Relaxed structures: amorphous Fe51B20Ni18Nb11

A learned potential made each cell by melting and quenching, and DFT then relaxed it at 0 K.

A cell of the glass, with its volume free (B19Fe50Nb11Ni18), relaxed in r2SCAN:
98
Lattice="10.2718 0 0 0 10.2718 0 0 0 10.2718" pbc="T T T"
Ni 5.543 8.871 0.162
Ni 7.708 4.204 0.608
Ni 10.062 9.822 0.591
Fe 10.238 3.87 0.688
B 2.773 7.147 0.726
Fe 5.717 2.724 0.858
Fe 0.623 7.525 0.875
Fe 7.712 9.56 0.896
Fe 6.646 6.68 0.964
Fe 3.337 1.321 1.055
Ni 0.927 1.612 1.143
Nb 8.386 1.757 1.232
B 4.083 9.681 1.363
B 0.721 5.528 1.535
Fe 2.307 3.71 1.622
Fe 8.958 5.956 1.573
Nb 4.565 5.08 1.679
Fe 5.729 0.514 1.839
Fe 4.266 7.721 2.049
Nb 1.807 9.285 2.246
B 8.849 3.859 2.353
Ni 2.277 6.239 2.446
Ni 9.201 8.66 2.526
B 10.181 2.624 2.576
Fe 6.412 8.598 2.661
B 6.611 2.041 2.755
Ni 6.726 3.978 2.839
B 7.926 7.149 2.826
Ni 4.451 2.603 2.908
Fe 10.213 0.6 3.108
Fe 2.152 1.78 3.191
Ni 7.764 0.217 3.422
Fe 0.393 4.431 3.353
Fe 3.975 10.081 3.449
Fe 0.171 6.876 3.474
Ni 6.312 6.356 3.716
Fe 8.434 5.375 3.893
Ni 4.076 6.11 4.015
B 4.825 8.098 4.055
B 0.287 8.884 4.102
Fe 2.707 4.174 4.209
Nb 8.508 2.482 4.286
Fe 5.97 1.618 4.569
Nb 2.461 7.694 4.793
Ni 6.08 9.523 4.841
Nb 8.145 7.984 5.018
Fe 3.633 1.701 5.13
Nb 5.166 4.084 5.105
Fe 1.738 10.21 5.062
Fe 9.567 0.105 5.276
Nb 0.972 2.438 5.431
Fe 0.856 5.627 5.495
Fe 9.285 4.277 5.795
Fe 4.008 9.395 5.848
Fe 5.296 7.166 5.964
Fe 7.247 5.636 6.094
Fe 0.263 8.201 6.137
Fe 7.562 0.604 6.322
Ni 7.006 3.135 6.393
Ni 3.37 5.55 6.386
B 6.296 9.104 6.73
Fe 5.286 0.988 6.873
Fe 3.141 3.196 6.998
B 3.538 7.453 6.972
Fe 9.193 2.231 7.132
Fe 2.841 0.844 7.34
Fe 9.192 6.521 7.319
Ni 0.328 0.238 7.357
Ni 8.585 8.963 7.37
B 5.101 2.892 7.534
B 8.345 4.287 7.586
Fe 2.187 8.843 7.562
Fe 5.56 4.907 7.714
Fe 1.632 6.56 7.689
B 1.207 2.032 7.77
Nb 0.645 4.238 7.873
Ni 6.717 7.499 7.872
Fe 4.575 8.963 8.072
B 2.98 4.845 8.312
Ni 6.643 9.915 8.572
Nb 7 2.622 8.832
Fe 0.211 8.455 8.835
Fe 7.544 5.601 8.946
Fe 8.71 0.337 9.089
Fe 4.548 1.096 9.249
Fe 10.059 2.11 9.346
B 8.941 3.956 9.254
Nb 4.367 6.611 9.284
Fe 1.566 0.414 9.454
Fe 2.176 2.811 9.518
Fe 4.285 3.686 9.457
B 1.909 7.386 9.507
Fe 10.039 5.974 9.65
Fe 8.326 7.839 9.703
B 5.956 4.767 10.012
Fe 3.093 9.049 10.013
Fe 2.098 5.333 10.136
B 6.566 0.817 10.227

A cell of the glass, with its volume free (B21Fe52Nb11Ni18), relaxed in r2SCAN:
102
Lattice="10.3878 0 0 0 10.3878 0 0 0 10.3878" pbc="T T T"
B 8.111 2.076 0.115
Fe 9.331 5.392 0.146
Ni 3.932 2.281 0.241
B 9.504 7.464 0.22
Fe 6.329 0.623 0.333
B 7.928 3.86 0.323
Fe 6.643 5.578 0.252
Fe 1.79 1.016 0.597
Fe 6.116 8.326 0.645
Ni 3.456 7.816 0.751
Fe 0.113 9.122 0.843
B 7.963 7.042 0.991
Ni 3.972 0.034 1.166
Ni 10.064 2.497 1.243
B 4.849 6.416 1.193
Ni 8.585 0.56 1.324
B 2.147 9.548 1.364
Ni 2.908 4.977 1.695
Fe 5.379 4.341 1.834
Fe 7.438 2.602 1.932
Fe 0.453 4.716 1.954
B 5.789 10.148 2.077
Fe 9.949 6.989 2.223
Nb 2.2 2.557 2.422
Fe 5.074 1.83 2.452
Nb 8.127 4.888 2.531
B 1.623 6.241 2.531
Ni 6.311 6.68 2.58
Ni 4.648 8.538 2.637
Fe 1.728 8.241 2.743
Nb 7.843 8.884 2.65
Nb 0.117 0.195 2.779
Fe 3.773 6.462 3.298
Fe 2.831 10.336 3.307
B 6.277 3.319 3.449
Fe 10.027 3.065 3.547
Fe 7.434 1.021 3.65
Fe 4.131 3.923 3.759
B 9.986 8.289 3.803
Fe 1.856 4.555 3.995
Fe 5.23 10.296 4.04
Ni 9.825 5.442 4.406
Fe 1.293 6.912 4.533
Fe 8.039 7.088 4.457
Fe 1.17 1.301 4.568
Fe 3.414 1.794 4.694
Nb 5.967 5.188 4.805
Ni 5.603 7.842 4.764
B 6.979 9.519 4.823
Fe 7.847 3.43 4.909
Ni 3.301 8.507 4.883
Fe 1.008 9.268 4.991
Ni 9.277 1.607 5.14
Ni 5.643 2.248 5.066
Fe 9.016 9.629 5.141
B 9.823 3.959 5.638
Fe 3.611 6.172 5.67
Fe 1.077 2.924 6.103
Fe 3.451 3.716 6.068
Fe 1.318 5.264 6.197
Fe 2.677 0.209 6.279
Fe 7.238 0.834 6.285
Fe 9.616 7.421 6.302
Fe 8.266 5.368 6.364
Fe 7.166 8.218 6.446
Fe 5.028 10.19 6.399
B 4.21 1.847 6.7
Fe 0.206 0.862 6.898
B 0.106 9.217 6.866
B 4.765 4.794 7.04
Fe 6.291 3.273 7.102
Fe 8.932 2.826 7.191
Ni 6.053 6.201 7.199
Nb 1.848 7.702 7.168
Ni 4.437 8.044 7.232
B 2.02 3.796 7.741
Fe 8.66 9.707 7.678
B 1.374 9.89 7.907
B 3.14 9.512 8.01
B 0.607 2.725 8.11
Fe 3.116 5.639 8.146
Nb 0.015 5.277 8.162
Fe 2.416 1.373 8.432
Ni 4.014 3.304 8.354
Fe 5.07 1.141 8.483
Fe 6.475 9.394 8.496
Fe 7.538 1.349 8.639
Ni 7.648 4.572 8.622
B 5.559 4.834 8.677
Nb 7.922 7.099 8.826
Fe 10.286 8.277 8.804
B 3.253 7.786 9.018
Fe 9.419 3.235 9.432
Fe 5.081 6.928 9.377
Nb 10.157 0.814 9.492
Ni 4.431 9.445 9.504
Fe 1.969 9.308 9.739
Fe 6.099 3.063 9.939
Nb 1.611 3.557 10.042
Fe 4.15 4.849 10.215
Fe 8.273 9.223 10.152
Nb 1.422 6.633 10.356

A cell of the glass, with its volume free (B19Fe50Nb11Ni18), relaxed in r2SCAN:
98
Lattice="10.2943 0 0 0 10.2943 0 0 0 10.2943" pbc="T T T"
Fe 7.036 7.46 0.132
Fe 5.056 3.244 0.236
Ni 2.139 0.553 0.262
Fe 7.862 2.35 0.281
Fe 5.402 5.605 0.536
B 1.164 6.889 0.51
Ni 5.387 9.075 0.549
B 3.255 2.208 0.796
B 7.015 4.198 0.758
Ni 9.999 10.214 0.916
B 8.191 0.664 1.279
Nb 5.689 1.021 1.254
Fe 3.257 4.583 1.359
Fe 3.193 7.047 1.435
Fe 9.145 4.104 1.539
Fe 1.388 3.023 1.562
Fe 9.631 6.953 1.749
Fe 1.206 8.642 1.77
Fe 3.473 9.486 1.921
Fe 5.44 7.464 2.147
Nb 7.812 8.894 2.051
Fe 1.091 5.465 2.201
Fe 9.705 1.836 2.302
Fe 6.267 3.493 2.473
Nb 7.421 5.888 2.453
Fe 3.981 2.784 2.565
Fe 2.01 1.002 2.76
B 4.174 0.861 3.05
Fe 7.558 1.199 3.105
B 0.14 3.689 3.135
B 2.855 5.991 3.251
Fe 5.681 9.716 3.317
Fe 4.865 5.373 3.433
Fe 3.654 7.914 3.747
B 2.105 9.373 3.683
Fe 1.203 7.269 3.817
Nb 10.069 9.907 3.827
Fe 8.313 3.383 3.852
Fe 9.704 5.433 3.986
Ni 8.844 7.684 3.982
Nb 2.279 3.867 4.147
B 3.356 1.811 4.303
B 7.595 9.749 4.303
Nb 5.669 2.04 4.511
Ni 0.156 2.307 4.61
Nb 6.315 7.728 4.699
Fe 3.893 10.11 4.801
Ni 7.139 5.194 4.909
Fe 1.773 0.777 5.218
Fe 8.458 1.23 5.274
Fe 3.529 6.233 5.362
B 10.205 8.108 5.473
Fe 1.946 8.614 5.697
Fe 5.121 4.285 5.755
Fe 6.226 0.051 6.018
Fe 0.902 6.109 5.959
Fe 9.549 4.164 6.126
Fe 8.717 6.62 6.089
Fe 8.407 9.038 6.079
Ni 7.377 3.093 6.199
Ni 4.318 8.484 6.415
Fe 0.05 0.024 6.548
Ni 2.659 4.34 6.492
Nb 3.361 2.003 6.7
Fe 5.597 6.427 6.818
B 6.22 8.504 7.023
Fe 0.711 2.361 7.285
Ni 7.468 5.125 7.383
Ni 5.633 2.205 7.455
Fe 2.584 6.949 7.5
Fe 0.309 8.089 7.542
B 7.36 9.555 7.758
Fe 2.675 9.852 7.774
Nb 8.249 1.376 7.925
Ni 1.194 4.695 8.049
Ni 9.611 6.012 8.154
Fe 7.682 7.546 8.179
B 9.011 9.354 8.186
Nb 4.446 4.601 8.263
Fe 5.523 10.078 8.476
Fe 9.239 3.668 8.583
B 1.944 1.442 8.705
B 6.334 5.978 8.895
Ni 0.393 10.288 8.886
Fe 6.77 3.724 9.024
B 1.022 6.659 9.01
Nb 4.632 7.609 8.955
Ni 4.019 1.44 9.248
B 6.197 1.663 9.306
Ni 2.436 3.253 9.515
Ni 2.76 5.879 9.692
Ni 2.059 8.386 9.675
B 3.727 9.736 9.84
Fe 7.698 9.982 9.836
Fe 9.668 8.001 9.876
Fe 0.104 2.155 9.969
Fe 8.189 5.525 9.976
Fe 0.446 4.896 10.264

A cell of the glass, with its volume free (B21Fe52Nb11Ni18), relaxed in r2SCAN:
102
Lattice="10.4111 0 0 0 10.4111 0 0 0 10.4111" pbc="T T T"
Fe 9.02 8.641 0.025
Fe 7.337 0.337 0.131
Fe 9.393 2.213 0.075
Fe 2.148 5.416 0.233
Fe 0.045 6.724 0.33
Nb 4.324 4.118 0.424
B 0.587 0.846 0.701
Fe 8.723 4.542 0.681
Fe 5.305 6.904 0.778
Fe 2.711 0.299 0.949
Fe 0.749 9.183 0.95
Ni 7.777 6.723 1.145
B 3.829 2.075 1.32
Nb 1.722 2.865 1.297
Ni 5.681 1.562 1.445
B 0.537 4.884 1.421
B 7.528 8.845 1.461
B 3.402 6.345 1.565
Nb 5.104 9.374 1.584
Ni 9.218 0.099 1.664
Ni 6.483 4.694 1.692
B 9.683 5.825 2.118
Nb 7.924 2.535 2.233
Fe 1.385 7.028 2.224
B 4.658 5.484 2.346
Fe 9.344 7.895 2.487
Fe 2.486 4.936 2.786
Fe 2.568 9.126 2.837
Fe 7.066 10.335 2.826
Fe 0.719 0.728 3.017
Fe 3.585 0.952 3.006
Nb 4.619 3.296 3.208
Fe 10.263 3.738 3.226
Fe 4.197 7.339 3.317
Ni 8.188 5.425 3.374
Fe 6.779 7.947 3.464
B 6.879 3.924 3.774
Ni 2.086 2.783 3.869
Ni 0.013 6.026 4.021
Fe 6.27 1.695 4.118
Fe 5.828 5.716 4.08
Fe 8.92 9.517 4.072
Ni 4.855 9.688 4.158
Fe 8.786 1.375 4.328
Ni 0.645 8.592 4.264
Ni 2.198 6.636 4.398
Fe 2.271 0.418 4.917
B 4.382 1.09 4.917
Ni 3.72 4.786 4.961
Fe 8.725 7.247 5.087
Fe 8.609 3.548 5.168
B 0.073 0.051 5.263
Fe 2.899 8.606 5.334
Fe 0.383 2.163 5.4
B 6.719 7.037 5.409
Ni 6.001 3.677 5.6
Nb 6.87 10.027 5.728
Nb 1.256 4.51 5.825
Fe 5.08 8.059 5.944
B 7.201 2.005 6.048
B 5.455 1.722 6.117
Fe 3.238 2.539 6.06
Fe 0.698 7.079 6.239
B 1.114 9.137 6.21
Fe 7.704 5.451 6.408
Fe 3.128 6.513 6.555
Fe 9.501 9.098 6.59
Fe 5.364 5.776 6.744
Fe 8.952 1.084 6.764
B 3.461 4.538 6.915
Nb 4.084 0.08 7.05
Fe 1.112 0.516 7.165
B 1.469 2.529 7.184
B 9.278 7.022 7.219
Ni 9.736 4.999 7.335
Ni 7.222 7.66 7.294
Ni 7.666 3.293 7.63
Fe 2.65 8.375 7.757
B 6.006 9.324 7.829
B 2.797 1.731 8.037
Fe 10.001 2.769 8.004
Nb 4.978 3.205 7.977
Fe 6.368 1.141 8.053
Ni 7.897 9.859 8.319
Fe 1.289 6.137 8.436
Fe 4.885 7.715 8.403
Fe 2.368 3.813 8.537
B 8.771 8.164 8.453
Fe 0.415 8.4 8.622
B 8.254 1.562 8.823
Fe 3.791 5.695 8.78
Fe 8.883 6.247 9.143
Fe 2.166 10.196 9.168
Fe 9.956 0.209 9.284
Nb 6.533 5.453 9.315
Ni 1.293 1.915 9.454
Fe 4.72 9.834 9.533
Fe 3.986 1.668 9.735
Ni 0.24 4.293 9.752
Fe 6.797 8.213 9.783
Fe 6.891 2.827 10.035
Nb 2.773 7.899 10.357
